Relaxed structures: amorphous B50Y32Al18 oxynitride with 20% N

A learned potential made each cell by melting and quenching, and DFT then relaxed it at 0 K.

A cell of the glass, with its volume free (Al8B22N12O48Y14), relaxed in r2SCAN+rVV10:
104
Lattice="10.7212 0 0 0 10.7212 0 0 0 10.7212" pbc="T T T"
B 6.572 1.13 0.098
Y 9.821 6.784 0.201
O 0.67 0.168 0.356
Al 4.513 1.956 0.615
B 8.426 4.376 0.635
B 7.974 8.81 0.608
Y 0.454 2.352 0.659
O 3.476 9.513 0.683
O 5.522 6.299 0.847
O 9.292 9.062 0.949
O 2.105 4.156 1.019
O 9.613 3.998 1.168
O 5.826 0.97 1.307
O 6.844 9.076 1.297
O 4.398 3.505 1.378
O 7.247 4.182 1.449
Al 10.423 10.208 1.647
B 3.293 4.193 1.793
B 3.472 8.809 1.869
Al 6.76 5.884 1.97
O 8.304 6.638 1.966
O 2.533 7.779 2.158
O 9.917 1.066 2.303
N 0.286 6.782 2.348
B 1.122 7.908 2.469
O 4.518 8.825 2.719
N 0.738 9.253 2.825
O 0.681 2.752 2.905
O 3.253 4.903 2.934
Y 6.436 10.216 3.107
Y 8.537 3.369 3.242
Al 9.435 6.672 3.312
B 0.101 1.569 3.457
Y 1.03 4.814 3.491
O 6.107 5.829 3.567
Y 4.058 6.801 3.816
O 9.577 5.043 3.935
O 1.027 0.611 3.985
O 7.397 1.449 4.094
B 0.815 9.974 4.056
O 8.775 10.338 4.263
B 8.656 0.947 4.415
N 9.747 1.897 4.64
O 8.846 7.716 4.617
O 6.809 3.859 4.707
B 5.996 4.945 4.652
N 6.623 8.649 4.679
O 2.082 6.343 4.896
B 7.456 7.618 5.134
N 5.062 10.529 5.13
B 5.405 9.071 5.266
O 0.498 9.361 5.288
O 4.913 5.137 5.447
Al 9.439 9.225 5.431
N 0.787 3.368 5.639
Y 5.885 2.091 5.756
B 10.391 2.465 5.8
N 4.474 8.06 5.775
B 3.933 0.225 5.887
B 1.527 6.784 6.046
O 7.26 6.749 6.143
O 3.778 1.566 6.287
B 1.777 3.874 6.304
B 3.344 8.575 6.375
N 0.298 6.673 6.644
N 3.089 9.966 6.606
O 2.427 7.624 6.898
O 2.776 4.293 6.982
O 9.956 2.162 7.09
N 9.166 9.487 7.234
Y 4.373 6.08 7.357
B 10.349 6.128 7.747
Y 0.525 8.787 7.692
N 6.53 1.009 7.791
O 5.596 3.255 7.826
B 3.138 10.467 7.941
O 10.079 4.843 8.032
Y 7.778 7.716 8.004
B 5.75 10.562 8.195
Y 3.31 2.484 8.431
O 6.165 9.315 8.437
O 4.356 0.108 8.544
Y 8.716 0.609 8.52
B 6.058 2.168 8.549
Al 10.416 3.242 8.462
O 2.026 0.089 8.632
O 9.862 7.107 8.672
O 5.954 6.442 8.762
O 1.325 3.369 9.252
O 3.773 4.489 9.394
O 3.485 7.405 9.415
O 9.698 2.223 9.666
B 2.184 7.466 9.8
O 1.462 8.645 9.854
N 5.868 2.178 9.985
O 1.435 6.299 10.045
Al 2.184 4.726 10.061
Y 5.897 4.672 10.09
O 8.237 5.103 10.24
O 7.83 7.99 10.227
O 7.63 0.442 10.438
Y 5.406 8.114 10.359
Al 2.21 10.394 10.439
O 3.012 1.412 10.653

A cell of the glass, with its volume free (Al8B22N12O48Y14), relaxed in r2SCAN+rVV10:
104
Lattice="10.7095 0 0 0 10.7095 0 0 0 10.7095" pbc="T T T"
O 10.471 3.674 0.023
N 5.466 5.852 0.311
Al 3.157 8.841 0.284
O 2.231 2.691 0.418
O 5.609 0.394 0.544
Y 1.296 5.127 0.671
Y 0.042 8.279 0.697
O 4.867 8.488 0.679
B 9.764 3.53 1.182
O 0.374 10.515 1.234
Y 7.187 4.872 1.418
N 9.357 2.245 1.607
O 2.228 9.253 1.757
O 9.383 4.671 1.894
B 1.626 10.473 1.905
B 8.075 1.798 2.02
O 8.099 0.39 2.091
Y 6.347 9.69 2.112
Al 9.914 0.651 2.231
Al 2.229 2.63 2.183
O 3.991 3.077 2.186
O 0.853 6.723 2.168
O 7.081 7.265 2.239
Y 4.828 6.848 2.284
O 7.057 2.56 2.541
N 1.997 0.88 2.728
O 1.287 4.001 2.659
O 9.472 8.442 2.838
O 5.455 4.79 3.034
B 4.8 3.609 3.194
B 1.656 6.785 3.249
O 2.953 6.442 3.333
O 4.949 8.653 3.473
Al 8.122 7.495 3.634
B 10.012 9.221 3.82
O 6.051 0.169 3.931
Y 10.339 4.914 3.925
N 10.108 10.661 3.9
Al 6.43 1.849 4.047
B 2.37 0.828 4.128
O 4.978 2.801 4.328
O 8.574 6.059 4.496
O 0.998 6.918 4.498
O 3.377 0.137 4.741
Al 4.814 9.785 4.8
O 1.759 1.731 4.986
O 7.578 8.481 4.981
N 9.695 3.217 5.104
N 10.51 8.88 5.163
O 7.67 1.812 5.296
B 10.409 10.351 5.289
B 0.866 8.016 5.447
B 8.403 3.015 5.58
Y 3.168 6.275 5.701
Al 0.221 2.119 5.796
O 2.881 4 6.085
O 4.114 8.502 6.064
Y 7.721 10.314 6.081
Y 3.837 1.973 6.33
O 5.37 5.927 6.303
N 10.242 0.496 6.395
O 7.615 3.894 6.377
O 5.593 10.527 6.382
Y 7.583 6.405 6.516
N 1.785 8.104 6.501
B 1.63 4.181 6.627
O 1.084 5.419 6.579
B 2.92 8.92 6.795
O 0.958 3.058 7.135
O 5.532 2.889 7.185
B 6.849 3.07 7.317
B 4.964 5.844 7.592
O 6.523 8.079 7.639
Al 5.162 9.271 7.578
B 10.051 0.173 7.793
N 3.265 9.808 7.816
N 3.594 6.041 8.001
O 9.008 9.911 8.035
O 9.213 6.402 8.207
N 7.648 2.463 8.359
Y 1.038 6.909 8.404
O 3.051 1.486 8.52
O 5.922 5.556 8.607
B 3.154 0.1 8.806
O 10.627 0.778 8.813
B 3.19 5.034 8.904
O 1.876 4.777 9.202
O -0.001 8.771 9.205
B 9.394 9.133 9.174
Y 0.987 2.494 9.306
O 5.684 9.749 9.257
B 7.189 2.752 9.539
O 4.163 4.281 9.626
B 9.212 6.146 9.57
B 5.252 5.212 9.845
Y 6.625 7.617 9.864
O 10.437 6.318 10.248
O 8.588 8.782 10.221
N 3.506 10.532 10.201
O 8.09 5.897 10.292
B 4.983 10.327 10.286
O 2.122 7.518 10.441
O 6.598 3.104 10.636
Y 4.307 2.191 10.688

A cell of the glass, with its volume free (Al8B22N12O48Y14), relaxed in r2SCAN+rVV10:
104
Lattice="10.5911 0 0 0 10.5911 0 0 0 10.5911" pbc="T T T"
O 9.975 3.769 0.13
O 8.204 9.761 0.236
O 9.602 1.167 0.291
Al 0.425 5.118 0.504
Y 6.925 7.763 0.509
O 1.966 4.335 0.66
O 2.061 7.297 0.749
B 3.32 1.792 0.984
O 4.041 5.265 1.138
N 7.19 2.809 1.242
B 3.16 4.193 1.231
O 3.751 0.512 1.279
Y 6.692 0.467 1.596
N 1.801 9.689 1.596
B 2.284 8.284 1.688
N 3.624 2.917 1.768
Y 9.359 2.771 2.027
B 5.177 5.332 1.97
O 10.473 5.711 2.087
N 6.008 6.442 2.104
B 6.91 3.87 2.169
B 9.713 6.938 2.177
O 0 7.999 2.222
B 2.864 10.479 2.204
N 8.347 7.134 2.411
B 4.829 2.883 2.624
O 7.927 4.694 2.592
N 5.557 4.127 2.668
O 2.993 7.863 2.801
Al 0.184 9.738 2.808
B 7.345 6.147 2.882
O 0.244 1.072 2.976
O 5.756 9.587 2.995
O 9 9.853 3.168
N 5.424 1.801 3.292
O 3.109 0.077 3.515
O 7.884 1.267 3.467
Y 4.999 7.698 3.861
Y 1.273 6.917 3.962
B 8.445 0.124 4.077
Al 4.86 0.173 4.095
B 0.349 1.863 4.112
O 10.305 3.109 4.069
B 6.691 1.949 4.211
O 7.066 6.255 4.361
O 0.656 9.021 4.378
O 3.964 5.909 4.659
O 7.221 3.129 4.783
Y 8.65 8.074 4.784
O 6.198 0.944 5.212
O 1.009 1.503 5.239
B 3.115 4.978 5.198
O 10.067 6.492 5.211
O 1.775 5.202 5.332
Y 9.086 4.502 5.355
O 4.482 9.436 5.36
N 8.28 10.328 5.44
Y 5.714 4.525 5.541
O 3.598 3.771 5.638
Y 2.075 10.109 5.557
B 7.051 0.15 5.966
O 3.621 0.969 6.442
O 2.346 7.939 6.384
Y 1.561 3.172 6.604
O 7.473 7.71 6.611
Al 4.654 10.117 7.036
O 10.523 4.461 7.055
O 7.71 4.778 7.113
O 6.449 10.303 7.137
O 5.75 2.899 7.233
Y 0.593 6.538 7.344
O 10.034 8.53 7.301
O 5.438 5.813 7.43
B 3.115 7.581 7.456
Al 7.084 6.368 7.643
O 1.141 10.279 7.561
Al 4.281 2.102 7.652
B 10.58 9.628 7.929
O 2.829 6.389 8.047
O 4.125 8.533 7.978
Al 7.163 3.385 8.141
Y 7.984 9.102 8.235
O 8.523 2.404 8.464
N 3.09 3.242 8.483
O 4.392 0.546 8.639
O 0.886 2.263 8.874
Y 4.355 5.181 9.141
N 9.93 10.159 9.124
O 7.643 7.09 9.166
B 2.167 2.609 9.315
O 1.587 8.385 9.292
B 4.857 8.395 9.293
Al 9.826 2.457 9.548
B 5.425 0.287 9.579
O 6.312 3.81 9.707
O 0.538 6.326 9.801
N 5.666 9.461 9.814
Y 1.547 10.473 9.777
O 4.883 7.206 9.908
B 1.397 7.373 10.136
N 6.084 1.347 10.219
B 9.221 10.516 10.303
O 2.471 1.851 10.484
B 6.492 2.665 10.552

A cell of the glass, with its volume free (Al8B22N12O48Y14), relaxed in r2SCAN+rVV10:
104
Lattice="10.6004 0 0 0 10.6004 0 0 0 10.6004" pbc="T T T"
O 4.553 1.19 0.122
B 2.677 5.916 0.15
O 7.05 10.052 0.338
O 1.683 1.682 0.399
N 3.832 6.714 0.35
Al 6.271 8.369 0.379
O 9.467 1.074 0.809
B 0.541 4.624 1.021
Y 8.938 9.086 1.008
Y 3.553 2.973 1.06
B 1.502 8.79 1.098
N 1.926 5.16 1.179
O 9.977 7.124 1.215
B 3.696 7.794 1.237
O 4.675 8.815 1.156
Al 0.505 0.902 1.374
Y 8.721 3.072 1.555
O 0.548 9.71 1.639
Y 5.557 0.306 1.736
N 2.446 8.152 1.983
O 7.854 4.948 2.149
O 10.43 4.543 2.237
O 7.011 8.167 2.212
Al 9.265 5.964 2.3
O 5.197 3.937 2.493
O 7.306 1.625 2.712
B 2.091 5.129 2.694
O 4.35 1.775 2.909
O 0.498 1.436 3.04
N 8.331 9.978 3.048
O 2.41 3.909 3.173
B 1.933 7.739 3.292
B 7.339 8.948 3.313
B 4.968 2.918 3.358
B 8.052 0.749 3.495
N 1.813 6.264 3.624
Y 6.675 5.055 3.925
O 8.799 6.613 3.884
Y 10.42 10.149 4.053
O 1.525 8.658 4.213
O 5.331 6.671 4.492
B 5.433 8.028 4.577
N 6.676 8.799 4.601
O 8.636 1.135 4.664
Y 1.196 2.704 4.667
O 5.4 3.167 4.693
B 1.008 5.858 4.81
O 0.169 4.792 4.9
O 4.268 8.708 4.853
B 9.112 7.181 5.056
O 9.776 8.342 5.259
O 5.787 0.38 5.43
O 3.053 2.022 5.55
O 7.952 4.072 5.529
O 1.043 0.449 5.716
B 6.38 9.761 5.708
Y 3.38 6.862 5.836
Y 3.372 10.478 5.865
Al 4.18 3.214 6.031
O 1.134 6.574 5.967
Y 7.104 2.118 6.063
O 8.851 6.417 6.228
Al 9.51 4.577 6.267
O 10.319 2.912 6.395
O 3.524 4.761 6.368
Al 0.591 8.181 6.464
O 2.224 8.705 6.977
B 0.863 0.225 7.063
N 6.41 9.457 7.132
O 10.44 9.899 7.278
O 5.181 2.895 7.435
O 8.684 1.611 7.503
B 9.854 2.315 7.537
B 8.734 7.156 7.463
O 4.274 6.991 7.727
N 9.961 7.765 7.922
O 4.245 10.479 7.927
B 5.626 10.463 7.911
O 1.638 0.698 8.035
O 9.826 4.883 8.121
N 7.46 7.281 8.081
B 6.546 8.363 8.093
B 9.871 9.158 8.331
O 6.212 0.923 8.545
Y 4.329 4.989 8.512
N 10.454 2.57 8.831
Y 3.434 8.47 8.969
Al 4.747 2.008 9.073
O 3.089 2.859 9.127
B 10.22 3.964 9.127
Al 1.572 1.987 9.244
O 5.724 8.564 9.227
N 6.702 5.203 9.299
O 2.212 5.843 9.431
B 7.247 6.467 9.36
O 9.372 9.685 9.43
Y 8.203 1.015 9.585
Y 0.154 6.597 9.762
B 6.568 3.995 9.973
O 5.236 3.535 10.091
O 7.534 3.04 10.334
O 1.498 8.549 10.34
N 10.381 4.437 10.467
O 7.542 7.204 10.514

A cell of the glass, with its volume free (Al8B22N12O48Y14), relaxed in r2SCAN+rVV10:
104
Lattice="10.771 0 0 0 10.771 0 0 0 10.771" pbc="T T T"
Y 4.559 10.049 0.039
B 3.054 5.01 0.285
O 6.819 2.611 0.661
O 5.672 5.451 0.653
O 2.674 6.179 0.8
B 10.018 0.689 0.931
O 3.537 1.003 0.917
O 2.863 3.795 0.874
O 0.247 3.434 0.955
Y 1.071 7.709 1.027
O 5.474 8.473 0.989
O 0.611 0.662 1.259
O 6.162 0.412 1.48
O 9.101 10.74 1.62
B 6.509 1.719 1.696
Y 4.48 6.938 2.246
B 3.211 1.029 2.252
B 9.648 9.591 2.335
Y 6.908 4.483 2.358
N 8.99 8.388 2.403
Y 6.928 9.221 2.421
B 1.055 10.652 2.382
O 2.662 8.223 2.52
Al 10.666 3.593 2.619
Al 3.055 3.817 2.648
N 2.442 10.636 2.744
O 0.642 6.471 2.856
O 6.599 2.324 2.971
B 3.128 9.399 2.99
N 3.399 2.104 3.108
N 4.535 4.762 3.108
N 0.125 9.848 3.064
O 9.174 4.315 3.162
O 6.479 7.117 3.232
O 4.405 9.413 3.541
O 0.272 2.157 3.616
N 1.433 4.227 3.663
B 0.904 5.584 3.861
Y 10.182 7.934 4.292
B 3.269 1.804 4.501
B 4.378 4.999 4.494
B 1.061 2.974 4.615
O 6.68 10.297 4.611
O 7.028 4.884 4.653
O 4.029 6.33 4.856
Al 6.859 6.657 4.862
Y 10.52 0.565 5.017
Al 4.928 10.289 4.965
O 4.332 1.164 5.139
Y 6.279 2.636 5.147
O 0.385 5.941 5.109
O 2.156 2.184 5.205
O 8.947 9.737 5.165
B 7.915 10.64 5.186
Y 9.153 4.753 5.431
N 8.198 1.23 5.548
O 4.564 4.091 5.531
O 8.463 7.043 5.669
O 0.106 3.139 5.772
O 0.986 8.493 5.842
B 4.506 6.734 6.14
N 5.803 7.337 6.196
O 4.619 9.46 6.44
B 8.499 2.048 6.685
O 7.941 3.328 6.673
B 5.678 8.67 6.787
O 0.514 10.581 6.885
B 1.079 9.305 6.967
Y 1.565 6.631 7.06
O 3.769 6.421 7.222
Al 8.037 7.803 7.331
Al 0.568 3.655 7.433
O 2.075 4.46 7.384
O 5.722 2.085 7.529
O 10.306 5.116 7.53
N 6.771 9.14 7.601
Y 4.094 4.059 7.685
O 9.197 1.734 7.814
N 1.572 8.709 8.174
B 4.866 1.34 8.301
N 7.828 6.288 8.337
O 9.454 8.408 8.291
B 6.68 10.275 8.446
B 6.872 5.466 8.66
O 5.321 0.08 8.772
O 3.754 1.945 8.806
Y 10.066 10.65 8.755
Al 9.374 5.529 8.943
O 0.605 2.894 9.018
O 7.658 0.123 9.116
N 6.02 4.54 9.092
Y 7.392 2.43 9.283
B 1.898 9.496 9.332
O 1.496 0.067 9.424
B 10.05 8.032 9.51
O 8.894 4.068 9.795
O 10.343 6.709 9.84
O 3.862 4.958 9.898
B 5.239 5.019 10.239
Al 10.2 3.077 10.297
Y 2.125 1.93 10.352
O 2.583 8.984 10.441
O 10.398 8.997 10.393
O 9.647 1.401 10.572

A cell of the glass, with its volume free (Al8B22N12O48Y14), relaxed in r2SCAN+rVV10:
104
Lattice="10.8713 0 0 0 10.8713 0 0 0 10.8713" pbc="T T T"
B 0.364 4.123 0.132
B 2.8 3.58 0.165
O 10.693 1.137 0.347
N 9.965 3.496 0.318
Y 5.326 6.886 0.605
N 1.061 8.036 0.668
O 8.305 10.284 0.681
N 1.558 3.559 0.826
B 9.944 2.127 0.857
O 3.972 3.31 0.913
O 4.937 8.94 0.924
O 7.699 7.302 0.96
O 7.057 3.773 1.118
Al 5.313 10.612 1.417
B 0.847 7.095 1.536
Y 2.789 9.123 1.755
O 9.024 1.897 1.907
Al 8.348 0.286 2.134
B 3.931 2.75 2.175
B 1.499 3.035 2.181
B 6.674 4.136 2.357
O 5.929 5.361 2.399
O 3.568 6.988 2.382
O 3.877 10.868 2.386
N 0.559 6.25 2.547
O 6.624 0.038 2.572
Al 8.131 7.049 2.618
O 8.982 5.505 2.742
O 2.695 2.534 2.763
O 5.05 2.487 2.805
O 0.439 3.001 2.952
B 10.109 6.234 3.313
B 5.826 6.227 3.518
B 3.454 6.273 3.532
O 9.562 7.613 3.502
O 1.731 9.865 3.509
Y 9.419 3.5 3.641
O 7.078 3.598 3.569
O 6.728 7.198 3.635
B 1.096 5.713 3.796
N 8.849 10.789 3.942
Y 10.672 9.425 4.144
Y 2.962 0.653 4.28
Al 5.889 2.313 4.334
N 2.404 5.65 4.251
O 4.704 6.107 4.287
Al 6.802 10.652 4.344
O 10.721 5.465 4.468
O 5.188 0.538 4.808
B 8.804 1.068 4.817
O 7.404 1.471 5.023
N 9.676 1.955 5.494
O 4.749 2.976 5.532
N 6.736 9.429 5.69
N 1.308 1.466 5.97
Y 3.685 4.974 6.059
O 0.425 9.065 6.106
B 7.298 8.384 6.213
B 0.009 1.868 6.349
N 3.009 10.743 6.749
O 6.427 3.979 6.818
B 5.366 3.022 6.884
O 7.914 7.48 6.89
B 2.28 1.122 6.965
Y 5.243 10.695 7.004
Al 1.931 9.272 7.051
O 2.901 7.75 7.248
Y 8.18 2.582 7.319
O 4.913 6.459 7.256
O 2.103 4.228 7.408
O 8.859 4.606 7.376
B 4.23 7.582 7.542
O 5.915 1.79 7.555
O 10.549 2.204 7.725
Y 9.927 8.495 7.747
O 4.331 3.518 7.784
Y 10.865 4.609 8.036
O 0.146 6.729 7.98
Y 7.02 5.629 8.12
O 4.875 8.701 8.134
O 2.505 1.887 8.192
B 2.899 3.35 8.242
O 1.086 9.293 8.628
O 9.451 10.478 8.775
B 6.034 8.631 8.957
O 6.777 9.767 8.976
Y 0.529 0.54 9.312
O 7.568 3.178 9.427
Y 1.547 7.197 9.522
O 6.313 7.46 9.54
N 3.151 3.897 9.685
Y 5.459 2.727 9.78
B 4.02 5.115 9.795
O 5.389 4.991 9.872
O 8.881 8.07 9.855
Al 8.325 9.806 9.937
O 0.555 5.167 10.133
O 8.313 5.752 10.129
O 3.523 6.357 10.103
B 3.685 0.334 10.575
B 8.293 7.062 10.578
O 2.492 10.751 10.595
N 4.949 0.713 10.7
Al 8.285 4.075 10.762
